Relaxed structures from a DFT study of an adlayer of acac on Si-terminated MnP-type RhSi(011) (axes b < a < c)

They can include metastable forms and reference structures, such as a clean host or a free molecule. Learned potentials proposed many of the starting structures, and made any amorphous part.

A slab (C20H28O8Rh48Si48), relaxed in rev-vdW-DF2 with the first 48 atoms held:
152
Lattice="13.2151 0 0 -5.5688 11.9845 0 0 0 27.5" pbc="T T F"
Si 12.645 1.027 6
Si 5.431 1.414 6
Si 7.949 4.023 6
Si 0.735 4.41 6
Si 3.253 7.019 6
Si 9.255 7.406 6
Si -1.443 10.016 6
Si 4.559 10.403 6
Rh 10.353 0.718 6.726
Rh 1.421 2.201 6.726
Rh 5.657 3.714 6.726
Rh 9.94 5.197 6.726
Rh 0.961 6.71 6.726
Rh 5.244 8.194 6.726
Rh -3.735 9.707 6.726
Rh 0.548 11.19 6.726
Rh 3.475 0.243 6.992
Rh 7.711 1.756 6.992
Rh -1.221 3.239 6.992
Rh 3.015 4.752 6.992
Rh 7.298 6.235 6.992
Rh -1.681 7.748 6.992
Rh 2.602 9.231 6.992
Rh 6.838 10.744 6.992
Si 3.701 2.543 7.718
Si 9.702 2.93 7.718
Si -0.995 5.539 7.718
Si 5.006 5.926 7.718
Si 7.524 8.535 7.718
Si 0.31 8.922 7.718
Si 2.828 11.531 7.718
Si -4.386 11.918 7.718
Si 0.161 2.173 8.795
Si 6.162 2.559 8.795
Si 8.68 5.169 8.795
Si 1.466 5.556 8.795
Si 3.984 8.165 8.795
Si -3.23 8.552 8.795
Si -0.712 11.161 8.795
Si 5.289 11.548 8.795
Rh 6.848 0.35 9.521
Rh 11.084 1.863 9.521
Rh 2.152 3.346 9.521
Rh 6.388 4.859 9.521
Rh -2.544 6.343 9.521
Rh 1.692 7.856 9.521
Rh 5.975 9.339 9.521
Rh -3.004 10.852 9.521
Rh 4.235 1.402 9.705
Rh 8.431 2.918 9.715
Rh -0.453 4.397 9.702
Rh 8.058 7.395 9.705
Rh -0.961 8.91 9.715
Rh 3.37 10.389 9.702
Rh 3.756 5.944 9.768
Rh 7.579 11.936 9.768
Si 10.464 4.08 10.428
Si 1.072 10.072 10.428
Si 9.118 0.711 10.493
Si 1.925 1.102 10.499
Si 4.417 3.713 10.485
Si -0.274 6.703 10.492
Si 5.748 7.094 10.499
Si 8.24 9.705 10.485
Si 5.658 0.427 11.691
Si 11.668 0.785 11.715
Si 0.966 3.429 11.693
Si 6.968 3.771 11.681
Si 9.481 6.42 11.691
Si 2.276 6.777 11.715
Si 4.789 9.421 11.693
Si -2.424 9.763 11.681
Rh 3.311 0.164 12.146
Rh -1.389 3.163 12.139
Rh 7.135 6.156 12.145
Rh 2.434 9.155 12.139
Rh 7.724 1.551 12.243
Rh -1.668 7.543 12.243
Rh 3.045 4.548 12.252
Rh 6.868 10.54 12.252
Rh 9.191 4.127 12.373
Rh -0.201 10.118 12.373
Rh 5.031 2.608 12.46
Rh 0.318 5.614 12.477
Rh 8.854 8.601 12.46
Rh 4.141 11.607 12.478
Rh 0.655 1.172 12.611
Rh 4.478 7.163 12.61
Si 9.945 1.99 13.196
Si 2.806 2.253 13.22
Si 5.315 4.931 13.225
Si -1.99 5.262 13.188
Si 0.553 7.982 13.195
Si 6.629 8.245 13.219
Si -4.077 10.924 13.225
Si 1.832 11.254 13.189
H 0.758 4.121 14.602
H 4.577 10.109 14.602
C 0.933 1.958 14.737
C 4.755 7.947 14.738
H 5.457 1.177 14.842
H 9.287 7.179 14.839
O 2.34 2.039 14.853
O -2.37 5.131 14.913
O 6.163 8.03 14.852
O 1.451 11.118 14.913
O 10.136 2.048 14.957
O 5.506 4.927 14.967
O 0.749 8.033 14.956
O -3.89 10.921 14.968
H -0.753 3.293 15.103
H 3.068 9.28 15.103
C 0.339 3.278 15.18
C 4.16 9.266 15.18
C 0.223 0.817 15.293
C 9.575 5.115 15.325
C 4.05 6.806 15.299
C 0.183 11.098 15.329
C 5.16 0.453 15.622
C 4.464 5.521 15.579
C 8.99 6.457 15.621
C -4.933 11.516 15.575
H 4.067 0.426 15.705
H 12.445 1.076 15.671
C 8.893 3.964 15.75
H 7.897 6.434 15.708
H 3.058 7.064 15.682
C 9.26 2.613 15.766
C -0.119 8.596 15.775
C -0.49 9.945 15.763
H 3.367 3.744 16.043
H 7.18 9.74 16.035
H 8.155 0.84 16.169
H 0.633 3.425 16.237
H -1.218 6.821 16.189
H 4.453 9.414 16.237
H 7.964 4.184 16.281
H -1.416 10.163 16.302
C 7.558 10.644 16.544
H 5.587 0.825 16.573
C 3.746 4.647 16.55
H 9.423 6.827 16.569
C 8.63 1.663 16.73
C -0.735 7.643 16.745
H 2.914 5.172 17.037
H 6.724 11.171 17.025
H 9.419 1.204 17.349
H 4.455 4.307 17.325
H 8.262 10.304 17.322
H 7.899 2.152 17.384
H 0.063 7.182 17.351
H -1.457 8.129 17.412

A slab (C20H28O8Rh48Si48), relaxed in rev-vdW-DF2 with the first 48 atoms held:
152
Lattice="13.2151 0 0 -5.5688 11.9845 0 0 0 27.5" pbc="T T F"
Si 12.645 1.027 6
Si 5.431 1.414 6
Si 7.949 4.023 6
Si 0.735 4.41 6
Si 3.253 7.019 6
Si 9.255 7.406 6
Si -1.443 10.016 6
Si 4.559 10.403 6
Rh 10.353 0.718 6.726
Rh 1.421 2.201 6.726
Rh 5.657 3.714 6.726
Rh 9.94 5.197 6.726
Rh 0.961 6.71 6.726
Rh 5.244 8.194 6.726
Rh -3.735 9.707 6.726
Rh 0.548 11.19 6.726
Rh 3.475 0.243 6.992
Rh 7.711 1.756 6.992
Rh -1.221 3.239 6.992
Rh 3.015 4.752 6.992
Rh 7.298 6.235 6.992
Rh -1.681 7.748 6.992
Rh 2.602 9.231 6.992
Rh 6.838 10.744 6.992
Si 3.701 2.543 7.718
Si 9.702 2.93 7.718
Si -0.995 5.539 7.718
Si 5.006 5.926 7.718
Si 7.524 8.535 7.718
Si 0.31 8.922 7.718
Si 2.828 11.531 7.718
Si -4.386 11.918 7.718
Si 0.161 2.173 8.795
Si 6.162 2.559 8.795
Si 8.68 5.169 8.795
Si 1.466 5.556 8.795
Si 3.984 8.165 8.795
Si -3.23 8.552 8.795
Si -0.712 11.161 8.795
Si 5.289 11.548 8.795
Rh 6.848 0.35 9.521
Rh 11.084 1.863 9.521
Rh 2.152 3.346 9.521
Rh 6.388 4.859 9.521
Rh -2.544 6.343 9.521
Rh 1.692 7.856 9.521
Rh 5.975 9.339 9.521
Rh -3.004 10.852 9.521
Rh 4.237 1.403 9.705
Rh 8.429 2.919 9.718
Rh -0.454 4.397 9.702
Rh 3.734 5.918 9.718
Rh 8.065 7.396 9.704
Rh -0.961 8.913 9.717
Rh 3.371 10.393 9.706
Rh 7.579 11.938 9.774
Si 10.463 4.08 10.428
Si 5.768 7.078 10.433
Si 1.074 10.072 10.434
Si 9.114 0.713 10.5
Si 1.93 1.099 10.495
Si 4.414 3.711 10.488
Si -0.282 6.705 10.496
Si 8.237 9.706 10.499
Si 5.66 0.431 11.701
Si 11.661 0.788 11.722
Si 0.962 3.43 11.694
Si 6.963 3.787 11.706
Si 9.481 6.439 11.7
Si 2.259 6.776 11.714
Si 4.789 9.439 11.71
Si -2.44 9.761 11.694
Rh 3.313 0.166 12.145
Rh -1.391 3.164 12.142
Rh 7.14 6.16 12.146
Rh 2.447 9.155 12.145
Rh 3.03 4.549 12.249
Rh 7.718 1.559 12.252
Rh -1.669 7.551 12.254
Rh 6.857 10.551 12.265
Rh 9.196 4.137 12.373
Rh 4.501 7.129 12.376
Rh -0.201 10.118 12.377
Rh 5.03 2.621 12.469
Rh 0.311 5.615 12.479
Rh 8.823 8.609 12.485
Rh 4.134 11.618 12.495
Rh 0.653 1.172 12.602
Si 9.938 2 13.204
Si 2.797 2.262 13.215
Si 5.26 4.99 13.2
Si -1.991 5.269 13.188
Si 0.565 7.984 13.203
Si 6.535 8.246 13.209
Si -4.086 10.933 13.235
Si 1.836 11.244 13.204
H 0.714 4.103 14.588
C 0.933 1.943 14.746
H 5.437 1.117 14.837
H 9.303 7.206 14.826
H 4.605 10.123 14.835
O 2.346 2.067 14.85
O -2.353 5.149 14.918
O 6.153 8.059 14.932
O 1.462 11.078 14.929
O 10.123 2.082 14.966
O 5.435 5.019 14.961
O 0.793 8.004 14.957
O -3.837 10.93 14.964
H -0.776 3.252 15.108
C 0.316 3.258 15.177
C 9.601 5.153 15.348
C 4.886 8.061 15.347
C 0.191 11.044 15.343
C 0.284 0.808 15.395
C 5.137 0.391 15.612
C 9.044 6.507 15.644
C 4.307 9.411 15.626
C -4.844 11.517 15.642
H 4.043 0.342 15.667
H 3.214 9.392 15.709
H 12.535 1.064 15.847
C 9.242 2.652 15.767
C 8.901 4.01 15.766
C 4.551 5.564 15.776
H 7.957 6.498 15.788
C 4.199 6.918 15.785
C -0.05 8.545 15.815
C -0.446 9.886 15.815
H 8.094 0.897 16.122
H 3.321 3.851 16.086
H 0.612 3.424 16.233
H 7.363 9.709 16.169
H 7.978 4.241 16.305
H -1.111 6.752 16.255
H 3.275 7.142 16.324
H -1.362 10.091 16.377
H 5.53 0.773 16.574
H 9.533 6.9 16.555
H 4.739 9.789 16.571
C 8.577 1.701 16.705
C 3.883 4.591 16.688
C 7.733 10.627 16.656
C -0.612 7.573 16.799
H 4.65 4.02 17.236
H 6.911 11.13 17.182
H 9.345 1.214 17.33
H 7.844 2.193 17.356
H 3.209 5.077 17.404
H 0.215 7.113 17.366
H -4.726 10.316 17.397
H -1.309 8.044 17.503

A slab (C20H28O8Rh48Si48), relaxed in rev-vdW-DF2 with the first 48 atoms held:
152
Lattice="13.2151 0 0 -5.5688 11.9845 0 0 0 27.5" pbc="T T F"
Si 12.645 1.027 6
Si 5.431 1.414 6
Si 7.949 4.023 6
Si 0.735 4.41 6
Si 3.253 7.019 6
Si 9.255 7.406 6
Si -1.443 10.016 6
Si 4.559 10.403 6
Rh 10.353 0.718 6.726
Rh 1.421 2.201 6.726
Rh 5.657 3.714 6.726
Rh 9.94 5.197 6.726
Rh 0.961 6.71 6.726
Rh 5.244 8.194 6.726
Rh -3.735 9.707 6.726
Rh 0.548 11.19 6.726
Rh 3.475 0.243 6.992
Rh 7.711 1.756 6.992
Rh -1.221 3.239 6.992
Rh 3.015 4.752 6.992
Rh 7.298 6.235 6.992
Rh -1.681 7.748 6.992
Rh 2.602 9.231 6.992
Rh 6.838 10.744 6.992
Si 3.701 2.543 7.718
Si 9.702 2.93 7.718
Si -0.995 5.539 7.718
Si 5.006 5.926 7.718
Si 7.524 8.535 7.718
Si 0.31 8.922 7.718
Si 2.828 11.531 7.718
Si -4.386 11.918 7.718
Si 0.161 2.173 8.795
Si 6.162 2.559 8.795
Si 8.68 5.169 8.795
Si 1.466 5.556 8.795
Si 3.984 8.165 8.795
Si -3.23 8.552 8.795
Si -0.712 11.161 8.795
Si 5.289 11.548 8.795
Rh 6.848 0.35 9.521
Rh 11.084 1.863 9.521
Rh 2.152 3.346 9.521
Rh 6.388 4.859 9.521
Rh -2.544 6.343 9.521
Rh 1.692 7.856 9.521
Rh 5.975 9.339 9.521
Rh -3.004 10.852 9.521
Rh 4.238 1.402 9.702
Rh 8.428 2.918 9.718
Rh -0.455 4.397 9.705
Rh 3.732 5.914 9.721
Rh 8.067 7.392 9.704
Rh -0.963 8.912 9.717
Rh 3.369 10.393 9.707
Rh 7.58 11.944 9.769
Si 10.461 4.08 10.43
Si 5.78 7.071 10.418
Si 1.071 10.074 10.434
Si 9.112 0.713 10.501
Si 1.935 1.098 10.485
Si 4.421 3.703 10.499
Si -0.285 6.705 10.495
Si 8.239 9.709 10.484
Si 5.657 0.441 11.707
Si 11.652 0.784 11.724
Si 0.951 3.417 11.7
Si 6.956 3.785 11.713
Si 9.474 6.427 11.703
Si 2.249 6.774 11.707
Si 4.778 9.45 11.701
Si -2.443 9.76 11.695
Rh 3.315 0.165 12.134
Rh -1.398 3.159 12.144
Rh 2.439 9.154 12.147
Rh 7.126 6.153 12.16
Rh 6.851 10.547 12.239
Rh 7.711 1.56 12.253
Rh 3.016 4.548 12.251
Rh 4.502 7.146 12.332
Rh -1.675 7.547 12.253
Rh 9.189 4.133 12.375
Rh -0.203 10.122 12.377
Rh 5.022 2.634 12.503
Rh 0.305 5.611 12.48
Rh 8.816 8.599 12.457
Rh 4.124 11.614 12.501
Rh 0.643 1.138 12.587
Si 9.928 1.994 13.205
Si 2.771 2.244 13.217
Si 5.234 5.007 13.219
Si -1.997 5.264 13.196
Si 0.555 7.985 13.203
Si 6.526 8.266 13.2
Si -4.099 10.924 13.223
Si 1.834 11.24 13.214
H 0.526 3.954 14.575
H 2.624 5.016 14.688
H 5.475 1.14 14.836
C 0.911 1.817 14.774
O 2.325 2.045 14.842
H 9.266 7.16 14.824
O -2.374 5.119 14.921
O 6.226 8.303 14.935
H 4.687 10.436 14.864
O -3.755 10.85 14.92
O 1.469 11.077 14.939
O 10.113 2.041 14.966
O 5.274 5.423 14.968
O 0.758 8.011 14.962
H -0.875 3.009 15.142
C 0.214 3.099 15.192
C 0.194 11.063 15.342
C 9.58 5.109 15.352
C 4.231 6.019 15.526
C 5.034 8.447 15.502
C 5.165 0.42 15.614
C 0.413 0.689 15.572
C 8.992 6.455 15.629
H 4.07 0.395 15.674
C 3.039 5.179 15.729
H 7.901 6.423 15.736
C 9.265 2.608 15.8
C 8.909 3.962 15.803
C 4.154 7.401 15.779
C -0.103 8.566 15.794
C -0.475 9.914 15.789
C 4.66 9.853 15.815
C -4.65 11.419 15.753
H 3.284 4.169 16.086
H 8.142 0.849 16.21
H 12.763 0.94 16.195
H 0.513 3.309 16.238
H -1.197 6.785 16.203
H 3.214 7.716 16.235
H 2.258 5.654 16.336
H 3.663 9.943 16.261
H -1.401 10.131 16.328
H 7.999 4.186 16.367
H 7.757 9.577 16.485
H 5.418 10.319 16.463
H 5.571 0.797 16.573
H 9.439 6.851 16.56
C 8.65 1.653 16.77
C -0.713 7.606 16.761
C 8.168 10.521 16.88
H 9.45 1.169 17.354
H 0.084 7.143 17.367
H -1.434 8.089 17.432
H 7.949 2.143 17.456
H -4.151 10.262 17.47
H 7.443 11 17.551

A slab (C25H35O10Rh48Si48), relaxed in rev-vdW-DF2 with the first 48 atoms held:
166
Lattice="13.2151 0 0 -5.5688 11.9845 0 0 0 27.5" pbc="T T F"
Si 12.645 1.027 6
Si 5.431 1.414 6
Si 7.949 4.023 6
Si 0.735 4.41 6
Si 3.253 7.019 6
Si 9.255 7.406 6
Si -1.443 10.016 6
Si 4.559 10.403 6
Rh 10.353 0.718 6.726
Rh 1.421 2.201 6.726
Rh 5.657 3.714 6.726
Rh 9.94 5.197 6.726
Rh 0.961 6.71 6.726
Rh 5.244 8.194 6.726
Rh -3.735 9.707 6.726
Rh 0.548 11.19 6.726
Rh 3.475 0.243 6.992
Rh 7.711 1.756 6.992
Rh -1.221 3.239 6.992
Rh 3.015 4.752 6.992
Rh 7.298 6.235 6.992
Rh -1.681 7.748 6.992
Rh 2.602 9.231 6.992
Rh 6.838 10.744 6.992
Si 3.701 2.543 7.718
Si 9.702 2.93 7.718
Si -0.995 5.539 7.718
Si 5.006 5.926 7.718
Si 7.524 8.535 7.718
Si 0.31 8.922 7.718
Si 2.828 11.531 7.718
Si -4.386 11.918 7.718
Si 0.161 2.173 8.795
Si 6.162 2.559 8.795
Si 8.68 5.169 8.795
Si 1.466 5.556 8.795
Si 3.984 8.165 8.795
Si -3.23 8.552 8.795
Si -0.712 11.161 8.795
Si 5.289 11.548 8.795
Rh 6.848 0.35 9.521
Rh 11.084 1.863 9.521
Rh 2.152 3.346 9.521
Rh 6.388 4.859 9.521
Rh -2.544 6.343 9.521
Rh 1.692 7.856 9.521
Rh 5.975 9.339 9.521
Rh -3.004 10.852 9.521
Rh 4.229 1.384 9.723
Rh 8.439 2.931 9.727
Rh -0.468 4.378 9.712
Rh 3.744 5.941 9.703
Rh 8.056 7.376 9.715
Rh -0.952 8.934 9.705
Rh 3.357 10.375 9.729
Rh 7.568 11.931 9.704
Si 4.424 3.717 10.422
Si -0.274 6.716 10.427
Si 8.25 9.71 10.429
Si 9.112 0.72 10.484
Si 1.945 1.068 10.507
Si 10.459 4.064 10.501
Si 5.771 7.069 10.48
Si 1.069 10.067 10.515
Si 5.648 0.41 11.709
Si 11.665 0.826 11.693
Si 0.937 3.401 11.711
Si 6.996 3.79 11.717
Si 9.458 6.392 11.716
Si 2.272 6.835 11.707
Si 4.748 9.447 11.703
Si -2.406 9.824 11.712
Rh 2.996 4.59 12.114
Rh -1.688 7.573 12.139
Rh 6.849 10.573 12.145
Rh 7.117 6.154 12.242
Rh 3.304 0.178 12.283
Rh 7.715 1.556 12.252
Rh -1.391 3.167 12.257
Rh 2.409 9.166 12.261
Rh 4.996 2.608 12.377
Rh 0.306 5.595 12.37
Rh 8.837 8.581 12.375
Rh 4.144 11.644 12.433
Rh 0.716 1.154 12.486
Rh 9.237 4.139 12.495
Rh 4.531 7.176 12.454
Rh -0.155 10.14 12.501
Si 5.163 4.944 13.118
Si 2.75 2.387 13.245
Si -1.941 5.369 13.206
Si 0.463 7.903 13.206
Si 6.581 8.371 13.182
Si -4.217 10.901 13.209
Si 9.911 1.933 13.312
Si 1.807 11.388 13.478
O 3.084 10.876 14.727
H 6.427 11.964 14.657
O 4.812 4.636 14.819
H -1.737 9.95 14.836
H -0.589 1.617 14.867
O -2.147 5.632 14.938
H 2.801 6.606 14.901
O 0.34 7.503 14.93
O 6.508 8.524 14.938
O -4.25 10.499 14.934
O 0.757 11.911 14.892
O 2.56 2.685 14.959
O 9.955 1.78 15.056
H 7.094 2.867 15.247
C -3.731 9.334 15.335
C 12.126 0.787 15.405
H 7.27 4.611 15.522
C 0.781 6.433 15.567
H -1.834 8.322 15.584
C -2.259 9.332 15.586
C 5.284 3.834 15.73
C 2.249 6.378 15.829
C 7.342 8.048 15.834
C 8.72 8.274 15.843
H 4.254 8.7 15.757
C 10.79 1.207 15.914
C 6.751 3.71 15.882
C 2.863 10.293 15.869
C -1.46 5.307 16.002
C 0.708 11.361 16.066
H 12.776 0.411 16.205
C 3.088 2.673 16.158
H 2.574 5.401 16.206
C -0.08 5.504 16.163
H 4.318 0.163 16.409
H 5.952 6.532 16.433
H 9.297 7.56 16.436
C 4.007 9.532 16.436
C 4.367 3.108 16.513
H 4.897 10.178 16.467
C 1.641 10.424 16.519
H 10.319 3.852 16.642
H 2.512 7.16 16.562
H -2.081 9.792 16.575
H 1.981 0.996 16.89
H 7.047 3.442 16.903
H 0.384 4.893 16.943
C 6.7 7.199 16.888
C -0.357 11.864 16.979
C 10.937 4.657 17.072
C 10.461 0.971 17.233
C 2.191 2.04 17.181
H 1.218 2.559 17.181
O 8.152 1.564 17.386
H 7.44 6.613 17.448
H 3.785 9.149 17.441
H 5.617 0.774 17.48
H 4.725 2.776 17.489
H 10.238 5.402 17.493
H 1.5 9.966 17.497
H 6.165 7.846 17.605
H 11.264 0.538 17.834
H -0.604 11.123 17.751
C 9.19 1.126 17.903
H -1.661 4.264 17.89
H 2.619 2.067 18.191
C 9.161 0.651 19.354
H 3.66 11.536 19.385
H 8.219 0.961 19.823
H 10.013 1.044 19.928

A slab (C25H35O10Rh48Si48), relaxed in rev-vdW-DF2 with the first 48 atoms held:
166
Lattice="13.2151 0 0 -5.5688 11.9845 0 0 0 27.5" pbc="T T F"
Si 12.645 1.027 6
Si 5.431 1.414 6
Si 7.949 4.023 6
Si 0.735 4.41 6
Si 3.253 7.019 6
Si 9.255 7.406 6
Si -1.443 10.016 6
Si 4.559 10.403 6
Rh 10.353 0.718 6.726
Rh 1.421 2.201 6.726
Rh 5.657 3.714 6.726
Rh 9.94 5.197 6.726
Rh 0.961 6.71 6.726
Rh 5.244 8.194 6.726
Rh -3.735 9.707 6.726
Rh 0.548 11.19 6.726
Rh 3.475 0.243 6.992
Rh 7.711 1.756 6.992
Rh -1.221 3.239 6.992
Rh 3.015 4.752 6.992
Rh 7.298 6.235 6.992
Rh -1.681 7.748 6.992
Rh 2.602 9.231 6.992
Rh 6.838 10.744 6.992
Si 3.701 2.543 7.718
Si 9.702 2.93 7.718
Si -0.995 5.539 7.718
Si 5.006 5.926 7.718
Si 7.524 8.535 7.718
Si 0.31 8.922 7.718
Si 2.828 11.531 7.718
Si -4.386 11.918 7.718
Si 0.161 2.173 8.795
Si 6.162 2.559 8.795
Si 8.68 5.169 8.795
Si 1.466 5.556 8.795
Si 3.984 8.165 8.795
Si -3.23 8.552 8.795
Si -0.712 11.161 8.795
Si 5.289 11.548 8.795
Rh 6.848 0.35 9.521
Rh 11.084 1.863 9.521
Rh 2.152 3.346 9.521
Rh 6.388 4.859 9.521
Rh -2.544 6.343 9.521
Rh 1.692 7.856 9.521
Rh 5.975 9.339 9.521
Rh -3.004 10.852 9.521
Rh 4.244 1.398 9.697
Rh 8.438 2.934 9.741
Rh -0.465 4.393 9.724
Rh 8.061 7.393 9.702
Rh -0.965 8.912 9.707
Rh 3.369 10.386 9.702
Rh 7.553 11.905 9.716
Rh 3.758 5.953 9.764
Si 1.953 1.079 10.4
Si 1.073 10.07 10.416
Si 9.109 0.715 10.498
Si 4.424 3.715 10.465
Si 10.443 4.082 10.515
Si -0.284 6.709 10.479
Si 5.76 7.09 10.486
Si 8.241 9.695 10.496
Si 5.653 0.43 11.686
Si 11.617 0.789 11.719
Si 0.94 3.449 11.704
Si 6.983 3.772 11.694
Si 9.482 6.424 11.704
Si 2.272 6.786 11.719
Si 4.774 9.403 11.702
Si -2.441 9.772 11.705
Rh 3.308 0.155 12.135
Rh 7.129 6.162 12.139
Rh 2.422 9.15 12.14
Rh -1.389 3.156 12.212
Rh 3.026 4.549 12.206
Rh -1.673 7.554 12.243
Rh 6.832 10.541 12.249
Rh 0.674 1.15 12.31
Rh 7.716 1.548 12.25
Rh -0.202 10.118 12.349
Rh 5.006 2.604 12.428
Rh 9.218 4.137 12.528
Rh 0.321 5.632 12.454
Rh 8.842 8.618 12.495
Rh 4.112 11.589 12.477
Rh 4.47 7.135 12.597
Si 2.724 2.262 13.163
Si 5.259 4.918 13.207
Si 0.527 7.993 13.213
Si 6.609 8.232 13.237
Si -4.161 10.998 13.187
Si 1.799 11.26 13.183
Si 9.909 1.956 13.29
Si -1.93 5.302 13.266
H 4.441 9.958 14.566
H 6.443 11.135 14.596
O 8.539 4.602 14.653
H 4.576 0.381 14.843
C 4.746 7.813 14.771
O 2.48 2.206 14.901
O 5.473 4.787 14.914
O 6.167 8.008 14.86
O 1.443 10.996 14.874
O -4.122 11.462 14.914
O 10.037 1.931 15.013
O -1.908 5.145 14.972
O 0.842 7.922 14.954
H 1.584 4.526 15.14
H -2.872 7.567 15.067
H 3 9.071 15.113
C 4.09 9.117 15.183
C 0.418 0.065 15.499
C 1.312 2.433 15.484
C 4.194 6.704 15.561
C 0.35 10.937 15.615
H -0.068 4.053 15.663
C 4.609 5.414 15.732
C 6.846 11.246 15.653
C 5.144 0.214 15.78
C 0.394 1.438 15.802
C 1.002 3.858 15.795
C 8.178 4.222 15.78
H 5.812 1.081 15.901
C 9.073 1.848 15.945
C -2.615 7.14 16.044
H 7.042 10.216 15.974
C -2.151 5.857 16.078
C 0.489 8.451 16.087
H 3.571 11.696 16.062
H 7.397 6.173 16.239
H 3.349 6.998 16.19
H 4.384 9.316 16.233
H -3.637 9.684 16.226
H -0.527 1.791 16.269
C 8.212 2.856 16.273
C -0.002 9.767 16.273
H 6.081 11.73 16.264
H 3.743 3.598 16.457
H 4.418 0.153 16.601
C 9.1 0.577 16.738
H 8.303 8.559 16.694
H 1.272 4.08 16.842
C 7.73 5.273 16.77
C 4.13 4.549 16.854
H 0.854 6.534 16.957
C -3.96 9.005 17.029
H 7.588 2.666 17.149
H 10.946 4.011 17.125
H -0.664 9.884 17.136
C -2.94 7.915 17.232
C -1.945 5.044 17.323
C 0.623 7.557 17.275
H 8.225 0.486 17.393
H 10.005 0.551 17.368
H 6.934 4.894 17.424
H 8.578 5.533 17.422
H 4.973 4.296 17.516
H 3.366 5.054 17.458
H -0.882 5.013 17.605
H -0.307 7.569 17.872
H 1.431 7.929 17.928
H -4.115 9.565 17.959
H -2.481 5.473 18.176
O -2.439 7.719 18.352

A slab (C25H35O10Rh48Si48), relaxed in rev-vdW-DF2 with the first 48 atoms held:
166
Lattice="13.2151 0 0 -5.5688 11.9845 0 0 0 27.5" pbc="T T F"
Si 12.645 1.027 6
Si 5.431 1.414 6
Si 7.949 4.023 6
Si 0.735 4.41 6
Si 3.253 7.019 6
Si 9.255 7.406 6
Si -1.443 10.016 6
Si 4.559 10.403 6
Rh 10.353 0.718 6.726
Rh 1.421 2.201 6.726
Rh 5.657 3.714 6.726
Rh 9.94 5.197 6.726
Rh 0.961 6.71 6.726
Rh 5.244 8.194 6.726
Rh -3.735 9.707 6.726
Rh 0.548 11.19 6.726
Rh 3.475 0.243 6.992
Rh 7.711 1.756 6.992
Rh -1.221 3.239 6.992
Rh 3.015 4.752 6.992
Rh 7.298 6.235 6.992
Rh -1.681 7.748 6.992
Rh 2.602 9.231 6.992
Rh 6.838 10.744 6.992
Si 3.701 2.543 7.718
Si 9.702 2.93 7.718
Si -0.995 5.539 7.718
Si 5.006 5.926 7.718
Si 7.524 8.535 7.718
Si 0.31 8.922 7.718
Si 2.828 11.531 7.718
Si -4.386 11.918 7.718
Si 0.161 2.173 8.795
Si 6.162 2.559 8.795
Si 8.68 5.169 8.795
Si 1.466 5.556 8.795
Si 3.984 8.165 8.795
Si -3.23 8.552 8.795
Si -0.712 11.161 8.795
Si 5.289 11.548 8.795
Rh 6.848 0.35 9.521
Rh 11.084 1.863 9.521
Rh 2.152 3.346 9.521
Rh 6.388 4.859 9.521
Rh -2.544 6.343 9.521
Rh 1.692 7.856 9.521
Rh 5.975 9.339 9.521
Rh -3.004 10.852 9.521
Rh 4.246 1.396 9.699
Rh 8.438 2.937 9.737
Rh -0.467 4.391 9.719
Rh 3.733 5.919 9.7
Rh 8.068 7.397 9.705
Rh 3.365 10.388 9.697
Rh 7.552 11.9 9.72
Rh -0.942 8.946 9.766
Si 1.954 1.076 10.398
Si 5.77 7.077 10.425
Si 9.113 0.717 10.481
Si 4.422 3.712 10.461
Si 10.439 4.086 10.52
Si -0.29 6.713 10.48
Si 8.247 9.691 10.516
Si 1.058 10.083 10.487
Si 5.66 0.407 11.698
Si 11.634 0.8 11.711
Si 0.946 3.445 11.696
Si 6.995 3.785 11.704
Si 9.485 6.446 11.716
Si 2.258 6.781 11.688
Si 4.784 9.406 11.701
Si -2.429 9.764 11.735
Rh 3.299 0.152 12.132
Rh 7.136 6.163 12.134
Rh 2.444 9.158 12.134
Rh 7.727 1.551 12.231
Rh -1.387 3.161 12.212
Rh 3.028 4.553 12.199
Rh 0.678 1.153 12.312
Rh -1.66 7.55 12.262
Rh 6.83 10.547 12.261
Rh 5.02 2.606 12.423
Rh 0.322 5.617 12.442
Rh 4.494 7.109 12.368
Rh 9.228 4.151 12.538
Rh 8.82 8.627 12.532
Rh 4.144 11.596 12.455
Rh -0.22 10.125 12.601
Si 2.728 2.275 13.145
Si 5.239 4.963 13.166
Si 0.599 7.942 13.242
Si 6.518 8.22 13.232
Si -4.174 11.003 13.198
Si 1.906 11.258 13.197
Si 9.91 1.962 13.287
Si -1.921 5.303 13.282
H 5.209 0.933 14.573
H 6.428 11.156 14.63
O 8.518 4.604 14.666
H 4.422 9.901 14.838
C 0.095 10.803 14.823
O 1.498 11.1 14.825
O 2.493 2.271 14.887
O 5.394 4.847 14.915
O 1.026 7.843 14.912
O 6.121 7.954 14.943
O -4.134 11.5 14.921
O 10.013 1.937 15.011
O -1.888 5.117 14.978
H 1.578 4.592 15.1
H -2.927 7.491 15.104
C 4.919 0.084 15.209
H -1.737 11.942 15.167
C 4.873 7.891 15.406
C 0.412 0.135 15.484
C 1.324 2.502 15.465
H -0.038 4.127 15.723
C 4.202 9.199 15.658
C -0.256 9.698 15.721
C 6.838 11.325 15.674
C 0.391 1.512 15.759
C 1.035 3.927 15.793
C 8.146 4.206 15.784
H 3.116 9.102 15.761
C 9.037 1.837 15.931
C 4.664 5.383 15.86
C 4.282 6.729 15.917
C 0.325 8.471 15.874
H 3.525 11.695 16.041
C -2.246 5.762 16.099
C -2.762 7.021 16.081
H 7.05 10.321 16.059
H 5.212 0.336 16.248
H -0.532 1.873 16.217
H -3.614 9.618 16.249
C 8.165 2.836 16.255
H 7.41 6.166 16.283
H 6.076 11.841 16.264
H 3.74 3.545 16.409
H 3.412 6.924 16.549
H 8.195 8.58 16.483
H -0.979 9.968 16.499
H 4.62 9.631 16.586
C 9.063 0.569 16.721
H 1.369 4.16 16.82
C 7.703 5.241 16.794
C 4.209 4.411 16.9
H 0.176 6.643 16.98
C -4.095 8.937 16.967
H 7.529 2.631 17.119
H 10.865 3.876 17.078
C 0.307 7.717 17.165
C -2.056 4.91 17.317
C -3.207 7.752 17.26
H 8.181 0.475 17.366
H 9.967 0.544 17.354
H 5.083 4.018 17.442
H 6.888 4.867 17.425
H 8.539 5.463 17.473
H -0.997 4.891 17.62
H 3.529 4.869 17.628
H 1.283 7.85 17.666
H -0.475 8.07 17.847
H -4.338 9.471 17.894
H 10.601 5.306 18.171
O -2.925 7.454 18.43
